Relaxed surfaces of Ti8N5 (P-4m2)

Miller indices refer to the conventional cell with roughly a = 4.2 Å, c = 8.6 Å. A slab's termination, or an adsorbate's site, needn't be the most stable one. Unless it was free, the lattice is the bulk crystal's, which may come from another functional.

A (001) slab with S added as an adsorbate (N20STi32), relaxed in r2SCAN with the first 28 atoms held:
53
Lattice="8.3621 0 0 0 8.3621 0 0 0 21.3458" pbc="T T F"
N 0 0 6.137
N 4.181 0 6.137
N 0 4.181 6.137
N 4.181 4.181 6.137
N 2.091 2.091 6.163
N 6.272 2.091 6.163
N 2.091 6.272 6.163
N 6.272 6.272 6.163
Ti 2.091 0 6.255
Ti 6.272 0 6.255
Ti 2.091 4.181 6.255
Ti 6.272 4.181 6.255
Ti 0 2.091 6.378
Ti 4.181 2.091 6.378
Ti 0 6.272 6.378
Ti 4.181 6.272 6.378
Ti 0 0 8.301
Ti 4.181 0 8.301
Ti 0 4.181 8.301
Ti 4.181 4.181 8.301
N 0 2.091 8.369
Ti 2.091 2.091 8.43
N 4.181 2.091 8.369
Ti 6.272 2.091 8.43
N 0 6.272 8.369
Ti 2.091 6.272 8.43
N 4.181 6.272 8.369
Ti 6.272 6.272 8.43
Ti 0 2.09 10.418
Ti 4.181 2.091 10.427
Ti 0 6.271 10.425
Ti 4.181 6.272 10.428
N 2.094 2.091 10.524
N 6.268 2.09 10.524
N 2.088 6.272 10.499
N 6.275 6.272 10.499
Ti 2.071 0.004 10.637
Ti 6.291 0.004 10.637
Ti 2.071 4.177 10.637
Ti 6.291 4.177 10.637
Ti 2.088 6.271 12.5
Ti 6.274 6.272 12.5
Ti 4.181 0.003 12.614
Ti 2.055 2.091 12.564
Ti 6.307 2.091 12.564
Ti 4.181 4.178 12.615
Ti 0 0.022 12.737
Ti 0 4.16 12.736
N 2.129 4.217 12.802
N 6.234 4.217 12.802
N 2.128 8.326 12.802
N 6.234 8.326 12.802
S 0 2.091 14.047

A (100) slab with S added as an adsorbate (N30STi48), relaxed in r2SCAN with the first 40 atoms held:
79
Lattice="8.3621 0 0 0 8.5792 0 0 0 25.1526" pbc="T T F"
N 2.091 0.084 5.971
N 6.272 0.084 5.971
N 2.091 4.286 6.008
N 6.272 4.286 6.008
N 0 6.471 6.007
N 4.181 6.471 6.007
Ti 2.091 2.195 6.194
Ti 6.272 2.195 6.194
Ti 0 4.485 6.218
Ti 4.181 4.485 6.218
Ti 2.091 6.406 6.191
Ti 6.272 6.406 6.191
Ti 0 8.45 6.187
Ti 4.181 8.45 6.187
Ti 2.091 0.121 8.195
Ti 6.272 0.121 8.195
Ti 0 2.071 8.166
N 2.091 2.149 8.201
Ti 4.181 2.071 8.166
N 6.272 2.149 8.201
Ti 2.091 4.199 8.203
Ti 6.272 4.199 8.203
Ti 0 6.507 8.186
Ti 4.181 6.507 8.186
N 0 8.575 8.196
N 4.181 8.575 8.196
N 2.091 0 10.281
N 6.272 0 10.281
Ti 2.091 2.196 10.281
Ti 6.272 2.196 10.281
N 2.091 4.29 10.281
N 6.272 4.29 10.281
Ti 0 4.415 10.281
Ti 4.181 4.415 10.281
N 0 6.444 10.281
Ti 2.091 6.383 10.281
N 4.181 6.444 10.281
Ti 6.272 6.383 10.281
Ti 0 8.445 10.281
Ti 4.181 8.445 10.281
Ti 4.181 2.067 12.348
N 4.181 -0.001 12.357
Ti 2.087 0.127 12.369
Ti 6.276 0.127 12.369
Ti 0 2.058 12.359
N 2.087 2.133 12.355
N 6.275 2.133 12.355
Ti 2.049 4.158 12.375
Ti 6.313 4.158 12.375
Ti 0 6.5 12.395
Ti 4.181 6.516 12.367
N 0 8.572 12.359
N 2.095 0.013 14.434
N 6.268 0.013 14.434
Ti 2.088 2.163 14.432
Ti 6.275 2.163 14.432
N 2.096 4.264 14.444
N 6.266 4.264 14.445
Ti 4.181 4.379 14.406
N 4.181 6.44 14.429
N 0 6.439 14.47
Ti 2.101 6.38 14.474
Ti 6.262 6.38 14.474
Ti 0 8.481 14.461
Ti 4.181 8.475 14.451
Ti 0 4.378 14.611
Ti 2.095 0.12 16.407
Ti 6.267 0.12 16.407
Ti 2.223 4.11 16.449
Ti 6.139 4.11 16.449
Ti 4.181 6.481 16.447
Ti 4.181 1.952 16.533
Ti 0 6.599 16.484
Ti 0 2.029 16.553
N 2.142 2.098 16.633
N 6.22 2.098 16.633
N 0 0 16.687
N 4.181 8.508 16.668
S 0 4.378 17.318

A (100) slab with S added as an adsorbate (N30STi48), relaxed in r2SCAN with the first 40 atoms held:
79
Lattice="8.3621 0 0 0 8.5792 0 0 0 25.1526" pbc="T T F"
N 2.091 0.084 5.971
N 6.272 0.084 5.971
N 2.091 4.286 6.008
N 6.272 4.286 6.008
N 0 6.471 6.007
N 4.181 6.471 6.007
Ti 2.091 2.195 6.194
Ti 6.272 2.195 6.194
Ti 0 4.485 6.218
Ti 4.181 4.485 6.218
Ti 2.091 6.406 6.191
Ti 6.272 6.406 6.191
Ti 0 8.45 6.187
Ti 4.181 8.45 6.187
Ti 2.091 0.121 8.195
Ti 6.272 0.121 8.195
Ti 0 2.071 8.166
N 2.091 2.149 8.201
Ti 4.181 2.071 8.166
N 6.272 2.149 8.201
Ti 2.091 4.199 8.203
Ti 6.272 4.199 8.203
Ti 0 6.507 8.186
Ti 4.181 6.507 8.186
N 0 8.575 8.196
N 4.181 8.575 8.196
N 2.091 0 10.281
N 6.272 0 10.281
Ti 2.091 2.196 10.281
Ti 6.272 2.196 10.281
N 2.091 4.29 10.281
N 6.272 4.29 10.281
Ti 0 4.415 10.281
Ti 4.181 4.415 10.281
N 0 6.444 10.281
Ti 2.091 6.383 10.281
N 4.181 6.444 10.281
Ti 6.272 6.383 10.281
Ti 0 8.445 10.281
Ti 4.181 8.445 10.281
Ti 0 2.057 12.344
N 4.181 0 12.367
Ti 2.088 0.123 12.381
Ti 6.274 0.123 12.381
N 2.091 2.129 12.356
Ti 4.181 2.062 12.362
N 6.271 2.129 12.356
Ti 2.095 4.154 12.363
Ti 6.267 4.154 12.363
Ti 0 6.514 12.374
Ti 4.181 6.517 12.387
N 0 8.573 12.364
Ti 2.033 2.177 14.439
Ti 6.329 2.177 14.439
N 2.092 4.261 14.446
N 6.27 4.261 14.446
Ti 0 4.399 14.398
N 2.08 0.019 14.451
N 6.282 0.019 14.451
Ti 4.181 4.385 14.474
N 0 6.444 14.459
Ti 2.088 6.362 14.488
N 4.181 6.442 14.456
Ti 6.274 6.363 14.488
Ti 0 8.458 14.475
Ti 4.181 8.486 14.471
Ti 2.076 0.132 16.421
Ti 6.286 0.132 16.421
Ti 4.181 1.993 16.495
Ti 2.019 4.147 16.47
Ti 6.343 4.148 16.47
Ti 0 6.474 16.508
Ti 4.181 6.504 16.459
N 2.11 2.117 16.627
N 6.253 2.117 16.627
Ti 0 2.042 16.673
N 0 8.539 16.698
N 4.181 8.532 16.669
S 0 4.381 17.872
